Relaxed structures from a DFT study of interstitial Fe at the 30° Shockley partial in Si (Fd-3m)

They can include metastable forms and reference structures, such as a clean host or a free molecule. Learned potentials proposed many of the starting structures, and made any amorphous part.

The defect in the dipole's cell (FeSi576, net moment 2 μB), relaxed in r2SCAN:
577
Lattice="20.5541 -18.8822 0.9265 19.5229 18.8822 -0.7957 0 0 15.3992" pbc="T T T"
Si 11.995 9.028 -0.316
Si 27.567 9.824 -0.267
Si 16.501 5.887 -0.15
Si 25.383 6.671 -0.177
Si 25.363 9.02 -0.185
Si 14.237 9.805 -0.197
Si 14.267 12.171 -0.172
Si 16.551 3.531 -0.085
Si 23.226 3.53 -0.074
Si 23.173 5.883 -0.126
Si 18.726 6.667 -0.123
Si 18.708 9.023 -0.136
Si 20.932 9.806 -0.133
Si 20.941 12.163 -0.103
Si 23.16 12.949 -0.13
Si 16.508 12.951 -0.109
Si 23.195 15.305 -0.063
Si 21.018 2.74 -0.048
Si 16.586 15.31 -0.021
Si 18.82 16.107 -0.004
Si 12.379 -0.411 0.14
Si 18.914 -0.398 0.081
Si 14.551 0.389 0.067
Si 21.119 0.386 0.06
Si 12.421 -2.778 0.265
Si 25.74 -2.747 0.256
Si 28.087 -6.662 0.403
Si 10.288 -6.035 0.435
Si 10.283 -3.726 0.436
Si 30.331 -5.861 0.522
Si 30.338 -3.483 0.47
Si 8.048 -6.726 0.555
Si 5.878 -2.773 0.671
Si 32.609 -2.719 0.83
Si 5.953 -0.392 0.849
Si 3.789 0.41 0.941
Si 39.559 -0.407 1.072
Si 37.37 0.401 1.124
Si 4.064 2.764 1.163
Si 6.332 3.53 1.243
Si 32.824 -0.374 1.282
Si 6.377 5.894 1.319
Si 33.114 3.618 1.439
Si 33.132 5.954 1.482
Si 8.626 6.647 1.519
Si 30.908 2.871 1.648
Si 28.7 6.716 1.604
Si 28.688 9.054 1.628
Si 10.879 9.83 1.586
Si 9.186 -0.624 1.716
Si 10.95 2.694 1.68
Si 13.137 5.878 1.681
Si 26.505 5.892 1.733
Si 15.36 9.026 1.741
Si 24.254 9.8 1.75
Si 13.174 3.515 1.762
Si 26.547 3.537 1.781
Si 19.843 5.88 1.811
Si 15.369 6.665 1.76
Si 22.06 6.664 1.799
Si 22.038 9.017 1.788
Si 17.592 9.807 1.787
Si 24.255 12.149 1.776
Si 17.611 12.166 1.818
Si 19.841 12.952 1.833
Si 28.836 -0.39 1.95
Si 24.47 0.39 1.943
Si 17.679 2.743 1.862
Si 24.347 2.744 1.851
Si 19.896 3.526 1.867
Si 19.898 15.309 1.911
Si 22.12 16.107 1.889
Si 15.596 -0.4 2.041
Si 22.267 -0.401 1.979
Si 11.246 0.368 2.037
Si 17.801 0.391 2.002
Si 17.967 -16.112 2.097
Si 20.192 -15.317 2.08
Si 20.171 -3.536 2.114
Si 15.722 -2.754 2.127
Si 22.386 -2.754 2.119
Si 20.241 -12.961 2.151
Si 15.822 -12.155 2.204
Si 22.47 -12.178 2.168
Si 15.821 -9.807 2.229
Si 22.486 -9.818 2.197
Si 18.037 -9.025 2.192
Si 24.719 -9.04 2.244
Si 18.014 -6.673 2.179
Si 24.708 -6.679 2.222
Si 13.569 -5.906 2.242
Si 20.231 -5.89 2.169
Si 13.525 -3.553 2.191
Si 26.901 -3.529 2.215
Si 11.387 -9.065 2.347
Si 26.939 -5.892 2.301
Si 9.17 -2.884 2.328
Si 29.131 -2.715 2.308
Si 30.893 0.611 2.263
Si 29.201 -9.853 2.403
Si 11.374 -6.727 2.37
Si 31.458 -6.674 2.476
Si 6.943 -5.955 2.499
Si 6.961 -3.617 2.546
Si 33.704 -5.907 2.666
Si 33.748 -3.541 2.742
Si 7.257 0.365 2.697
Si 36.019 -2.774 2.824
Si 2.722 -0.406 2.861
Si 0.533 0.4 2.914
Si 36.294 -0.418 3.039
Si 34.128 0.382 3.131
Si 7.478 2.706 3.151
Si 34.2 2.765 3.309
Si 32.026 6.721 3.425
Si 9.748 3.433 3.537
Si 29.791 3.717 3.535
Si 9.753 5.824 3.478
Si 29.787 6.026 3.54
Si 11.996 9.023 3.538
Si 11.99 6.644 3.581
Si 27.581 9.812 3.581
Si 14.318 2.735 3.728
Si 27.653 2.766 3.709
Si 16.496 5.882 3.701
Si 23.182 5.883 3.721
Si 18.722 6.664 3.728
Si 25.393 6.673 3.667
Si 18.708 9.021 3.713
Si 25.369 9.023 3.662
Si 14.233 9.812 3.653
Si 20.932 9.807 3.716
Si 14.255 12.182 3.679
Si 20.948 12.164 3.746
Si 16.498 12.953 3.745
Si 23.169 12.951 3.717
Si 27.697 0.398 3.841
Si 21.024 2.742 3.8
Si 16.543 3.524 3.767
Si 23.232 3.529 3.773
Si 16.549 15.313 3.826
Si 23.22 15.309 3.784
Si 18.79 16.106 3.845
Si 18.952 -0.396 3.919
Si 25.523 -0.4 3.912
Si 14.438 0.385 3.948
Si 21.155 0.389 3.899
Si 21.278 -16.114 3.997
Si 16.884 -15.313 4.045
Si 23.519 -15.321 4.022
Si 19.048 -2.75 4.025
Si 12.226 -0.429 4.047
Si 16.917 -12.957 4.111
Si 23.576 -12.962 4.096
Si 19.137 -12.171 4.085
Si 19.145 -9.815 4.114
Si 21.368 -9.033 4.118
Si 21.348 -6.677 4.103
Si 16.901 -5.892 4.105
Si 23.574 -5.898 4.13
Si 16.842 -3.539 4.051
Si 23.521 -3.542 4.063
Si 12.414 -2.774 4.122
Si 25.742 -2.747 4.1
Si 25.818 -12.187 4.161
Si 12.507 -9.831 4.245
Si 25.843 -9.82 4.183
Si 14.712 -9.028 4.164
Si 14.691 -6.679 4.155
Si 28.084 -9.041 4.3
Si 28.092 -6.661 4.252
Si 10.245 -5.914 4.292
Si 10.225 -3.553 4.3
Si 30.345 -3.456 4.294
Si 8.046 -6.724 4.405
Si 30.332 -5.845 4.355
Si 5.922 -2.792 4.515
Si 6.134 -0.43 4.637
Si 32.631 -2.736 4.664
Si 3.928 0.392 4.746
Si 30.937 0.611 4.721
Si 32.989 -0.404 5.028
Si 39.499 -0.408 4.957
Si 37.308 0.396 5.02
Si 4.084 2.756 5.003
Si 6.347 3.52 5.077
Si 6.385 5.888 5.16
Si 33.134 3.614 5.253
Si 33.14 5.951 5.323
Si 30.933 2.867 5.365
Si 8.631 6.645 5.364
Si 10.875 9.839 5.432
Si 10.922 2.68 5.546
Si 13.129 5.864 5.535
Si 28.693 6.728 5.499
Si 28.686 9.063 5.501
Si 13.159 3.498 5.617
Si 26.539 3.547 5.632
Si 26.499 5.9 5.59
Si 15.362 6.659 5.61
Si 22.062 6.664 5.645
Si 15.357 9.022 5.587
Si 22.038 9.016 5.636
Si 17.591 9.804 5.635
Si 24.253 9.798 5.597
Si 24.251 12.146 5.63
Si 28.986 -0.357 5.695
Si 17.684 2.744 5.709
Si 24.342 2.746 5.706
Si 19.899 3.527 5.714
Si 19.845 5.881 5.658
Si 17.613 12.163 5.663
Si 19.843 12.951 5.678
Si 19.896 15.309 5.748
Si 22.124 16.107 5.726
Si 15.631 -0.4 5.846
Si 17.826 0.392 5.825
Si 24.44 0.393 5.83
Si 20.184 -15.318 5.936
Si 22.244 -0.401 5.854
Si 17.956 -16.116 5.955
Si 20.236 -12.96 6.003
Si 15.826 -12.153 6.049
Si 22.466 -12.173 6.02
Si 22.486 -9.814 6.047
Si 18.038 -9.025 6.043
Si 18.012 -6.673 6.033
Si 20.228 -5.891 6.021
Si 13.532 -3.555 6.041
Si 20.166 -3.537 5.961
Si 15.728 -2.754 5.97
Si 22.379 -2.754 5.963
Si 11.089 0.348 5.987
Si 15.822 -9.805 6.079
Si 24.72 -9.034 6.095
Si 24.713 -6.671 6.07
Si 13.575 -5.907 6.085
Si 26.947 -5.879 6.146
Si 26.912 -3.511 6.059
Si 29.149 -2.691 6.134
Si 11.387 -9.065 6.173
Si 11.378 -6.729 6.172
Si 29.202 -9.854 6.252
Si 31.446 -6.659 6.322
Si 9.145 -2.873 6.306
Si 6.937 -5.959 6.354
Si 6.945 -3.622 6.426
Si 33.692 -5.901 6.524
Si 33.728 -3.533 6.611
Si 35.994 -2.767 6.685
Si 2.781 -0.405 6.657
Si 0.589 0.398 6.722
Si 7.092 0.394 6.652
Si 36.168 -0.403 6.93
Si 9.142 -0.621 6.962
Si 33.966 0.42 7.033
Si 7.448 2.724 7.022
Si 34.162 2.783 7.163
Si 9.746 5.829 7.332
Si 32.031 6.719 7.27
Si 9.732 3.441 7.393
Si 29.843 3.561 7.359
Si 29.828 5.918 7.377
Si 11.985 6.646 7.429
Si 11.995 9.024 7.382
Si 27.567 9.827 7.433
Si 27.658 2.769 7.549
Si 16.501 5.887 7.55
Si 25.381 6.675 7.518
Si 25.362 9.023 7.513
Si 14.234 9.807 7.499
Si 14.262 12.174 7.522
Si 27.845 0.422 7.633
Si 14.332 2.735 7.575
Si 16.551 3.531 7.615
Si 23.225 3.532 7.624
Si 23.172 5.884 7.573
Si 18.726 6.667 7.577
Si 18.708 9.023 7.564
Si 20.932 9.806 7.566
Si 20.941 12.163 7.597
Si 23.16 12.949 7.569
Si 16.503 12.952 7.588
Si 23.195 15.305 7.636
Si 25.63 -0.392 7.727
Si 21.018 2.741 7.651
Si 16.559 15.311 7.667
Si 18.802 16.106 7.687
Si 21.29 -16.116 7.84
Si 12.379 -0.411 7.84
Si 18.914 -0.398 7.781
Si 14.551 0.389 7.768
Si 21.118 0.387 7.76
Si 16.864 -15.317 7.899
Si 23.53 -15.324 7.862
Si 23.581 -12.964 7.939
Si 19.131 -12.173 7.936
Si 16.839 -3.537 7.904
Si 23.512 -3.537 7.902
Si 19.046 -2.75 7.878
Si 25.729 -2.744 7.931
Si 16.909 -12.959 7.962
Si 25.823 -12.194 8.005
Si 19.144 -9.816 7.964
Si 25.844 -9.825 8.03
Si 14.707 -9.031 8.014
Si 21.368 -9.033 7.968
Si 14.682 -6.681 8.008
Si 21.352 -6.676 7.952
Si 16.893 -5.89 7.957
Si 23.577 -5.894 7.978
Si 12.422 -2.778 7.966
Si 12.494 -9.817 8.093
Si 28.082 -9.042 8.148
Si 28.085 -6.661 8.102
Si 10.288 -6.034 8.135
Si 10.284 -3.726 8.137
Si 30.314 -3.445 8.143
Si 30.321 -5.838 8.207
Si 8.048 -6.724 8.255
Si 5.879 -2.773 8.371
Si 32.586 -2.719 8.533
Si 5.953 -0.392 8.549
Si 3.788 0.409 8.642
Si 39.556 -0.408 8.768
Si 37.367 0.396 8.819
Si 4.064 2.764 8.863
Si 6.332 3.53 8.943
Si 32.841 -0.38 8.962
Si 6.376 5.894 9.019
Si 33.12 3.612 9.129
Si 33.136 5.951 9.176
Si 8.625 6.647 9.218
Si 30.905 2.898 9.321
Si 28.699 6.723 9.303
Si 28.688 9.06 9.329
Si 10.877 9.833 9.278
Si 9.186 -0.624 9.417
Si 10.95 2.694 9.38
Si 13.137 5.878 9.381
Si 26.502 5.906 9.43
Si 15.359 9.029 9.438
Si 24.254 9.799 9.449
Si 24.348 2.748 9.547
Si 13.174 3.516 9.462
Si 26.543 3.556 9.475
Si 19.843 5.88 9.511
Si 15.368 6.667 9.459
Si 22.06 6.664 9.499
Si 22.039 9.017 9.488
Si 17.591 9.809 9.485
Si 24.255 12.148 9.476
Si 17.609 12.169 9.516
Si 19.839 12.953 9.531
Si 28.833 -0.369 9.64
Si 24.478 0.395 9.637
Si 17.68 2.743 9.562
Si 19.897 3.526 9.566
Si 19.89 15.31 9.603
Si 22.115 16.107 9.585
Si 15.597 -0.4 9.741
Si 22.273 -0.399 9.676
Si 11.246 0.368 9.737
Si 17.802 0.391 9.703
Si 17.965 -16.116 9.795
Si 20.19 -15.32 9.778
Si 20.175 -3.534 9.811
Si 15.724 -2.753 9.828
Si 22.391 -2.751 9.815
Si 20.239 -12.963 9.85
Si 15.824 -12.154 9.903
Si 22.469 -12.179 9.867
Si 15.822 -9.806 9.928
Si 22.484 -9.82 9.896
Si 18.038 -9.024 9.891
Si 24.716 -9.042 9.943
Si 18.015 -6.672 9.879
Si 24.705 -6.68 9.921
Si 13.57 -5.904 9.942
Si 20.232 -5.889 9.869
Si 13.527 -3.551 9.892
Si 26.855 -3.529 9.89
Si 30.91 0.632 9.879
Si 11.388 -9.063 10.047
Si 26.934 -5.891 9.997
Si 9.17 -2.884 10.028
Si 29.059 -2.71 9.964
Si 29.199 -9.853 10.102
Si 11.375 -6.725 10.07
Si 31.455 -6.668 10.16
Si 6.943 -5.956 10.2
Si 6.962 -3.617 10.246
Si 33.702 -5.912 10.364
Si 33.736 -3.547 10.435
Si 7.257 0.366 10.398
Si 36.01 -2.775 10.526
Si 2.718 -0.406 10.56
Si 0.527 0.399 10.614
Si 36.292 -0.42 10.734
Si 34.125 0.375 10.825
Si 7.478 2.706 10.851
Si 34.198 2.759 11.006
Si 32.031 6.72 11.121
Si 9.748 3.433 11.236
Si 29.791 3.724 11.226
Si 9.753 5.825 11.177
Si 29.791 6.032 11.237
Si 11.995 9.029 11.233
Si 11.989 6.648 11.279
Si 27.582 9.811 11.283
Si 14.318 2.735 11.428
Si 27.647 2.795 11.401
Si 16.495 5.883 11.4
Si 23.182 5.883 11.421
Si 18.722 6.665 11.427
Si 25.393 6.674 11.369
Si 18.708 9.022 11.412
Si 25.369 9.024 11.364
Si 14.233 9.812 11.352
Si 20.931 9.807 11.416
Si 14.258 12.181 11.378
Si 20.946 12.165 11.444
Si 16.5 12.955 11.445
Si 23.169 12.951 11.417
Si 27.707 0.438 11.533
Si 21.027 2.742 11.5
Si 16.544 3.525 11.466
Si 23.234 3.529 11.473
Si 16.552 15.315 11.525
Si 23.217 15.309 11.481
Si 18.791 16.107 11.542
Si 18.956 -0.395 11.618
Si 25.535 -0.384 11.609
Si 14.439 0.386 11.648
Si 21.16 0.389 11.598
Si 21.275 -16.115 11.696
Si 16.881 -15.313 11.742
Si 23.517 -15.322 11.721
Si 19.054 -2.749 11.726
Si 12.226 -0.428 11.747
Si 16.917 -12.957 11.809
Si 23.574 -12.963 11.795
Si 19.137 -12.171 11.784
Si 19.145 -9.814 11.813
Si 21.369 -9.032 11.818
Si 21.35 -6.675 11.803
Si 16.903 -5.891 11.805
Si 23.576 -5.895 11.831
Si 16.847 -3.539 11.752
Si 23.52 -3.537 11.764
Si 12.415 -2.774 11.823
Si 25.737 -2.733 11.793
Si 25.816 -12.189 11.861
Si 12.51 -9.831 11.943
Si 25.84 -9.823 11.882
Si 14.714 -9.026 11.863
Si 14.693 -6.678 11.855
Si 30.206 -3.517 11.938
Si 28.079 -9.043 11.999
Si 28.088 -6.664 11.951
Si 10.245 -5.914 11.992
Si 10.225 -3.554 12
Si 8.046 -6.725 12.107
Si 30.337 -5.87 12.053
Si 5.919 -2.792 12.213
Si 6.133 -0.429 12.336
Si 30.996 0.681 12.293
Si 32.715 -2.757 12.402
Si 3.926 0.392 12.445
Si 39.492 -0.406 12.658
Si 37.298 0.397 12.722
Si 4.083 2.756 12.702
Si 33.039 -0.38 12.761
Si 6.346 3.52 12.777
Fe 30.854 -1.522 12.857
Si 6.386 5.888 12.86
Si 33.135 3.613 12.954
Si 33.141 5.951 13.022
Si 30.924 2.881 13.067
Si 8.632 6.647 13.063
Si 10.878 9.842 13.131
Si 10.922 2.68 13.245
Si 13.128 5.868 13.234
Si 28.698 6.72 13.203
Si 28.688 9.057 13.203
Si 13.159 3.5 13.316
Si 26.54 3.548 13.337
Si 26.5 5.9 13.294
Si 15.362 6.659 13.309
Si 22.062 6.664 13.345
Si 15.357 9.023 13.287
Si 22.038 9.016 13.336
Si 17.591 9.804 13.334
Si 24.253 9.797 13.299
Si 24.25 12.146 13.33
Si 28.945 -0.35 13.397
Si 17.684 2.745 13.408
Si 24.343 2.746 13.408
Si 19.9 3.527 13.413
Si 19.845 5.881 13.357
Si 17.614 12.163 13.363
Si 19.843 12.952 13.378
Si 19.898 15.31 13.447
Si 22.125 16.108 13.425
Si 15.632 -0.401 13.546
Si 17.828 0.392 13.523
Si 24.445 0.393 13.531
Si 20.181 -15.318 13.635
Si 22.248 -0.401 13.553
Si 17.952 -16.115 13.654
Si 20.235 -12.961 13.703
Si 15.828 -12.153 13.749
Si 22.465 -12.174 13.72
Si 22.485 -9.815 13.747
Si 18.038 -9.024 13.743
Si 18.013 -6.672 13.732
Si 20.23 -5.89 13.721
Si 13.533 -3.556 13.74
Si 20.172 -3.536 13.664
Si 15.729 -2.754 13.669
Si 22.386 -2.753 13.671
Si 11.089 0.349 13.687
Si 15.823 -9.805 13.779
Si 24.718 -9.036 13.795
Si 24.713 -6.673 13.771
Si 13.575 -5.908 13.784
Si 26.946 -5.878 13.846
Si 26.883 -3.508 13.76
Si 11.388 -9.067 13.872
Si 11.379 -6.731 13.871
Si 29.117 -2.769 13.891
Si 29.202 -9.851 13.95
Si 31.458 -6.656 14.029
Si 9.143 -2.873 14.005
Si 6.936 -5.959 14.054
Si 6.943 -3.622 14.125
Si 33.707 -5.902 14.229
Si 33.794 -3.535 14.339
Si 36.034 -2.762 14.403
Si 2.779 -0.405 14.356
Si 0.586 0.399 14.422
Si 7.092 0.394 14.351
Si 36.16 -0.393 14.643
Si 9.142 -0.621 14.66
Si 7.448 2.724 14.721
Si 33.961 0.454 14.765
Si 34.166 2.807 14.876
Si 9.746 5.83 15.031
Si 32.029 6.714 14.97
Si 9.732 3.442 15.092
Si 29.841 3.535 15.08
Si 29.831 5.9 15.082
Si 11.985 6.648 15.129
Si 27.838 0.391 15.347
Si 14.331 2.736 15.274
Si 27.655 2.746 15.251
Si 25.621 -0.399 15.438
Si 21.289 -16.115 15.539
Si 16.869 -15.308 15.6
Si 23.529 -15.323 15.561
Si 23.581 -12.964 15.639
Si 19.134 -12.17 15.636
Si 16.838 -3.538 15.603
Si 23.519 -3.538 15.616
Si 19.046 -2.751 15.578
Si 16.913 -12.953 15.663
Si 25.824 -12.194 15.705
Si 19.146 -9.814 15.664
Si 25.844 -9.825 15.73
Si 14.706 -9.033 15.714
Si 21.37 -9.032 15.669
Si 14.681 -6.683 15.708
Si 21.353 -6.675 15.652
Si 16.892 -5.892 15.656
Si 23.579 -5.895 15.68
Si 12.492 -9.821 15.793
Si 28.083 -9.042 15.848
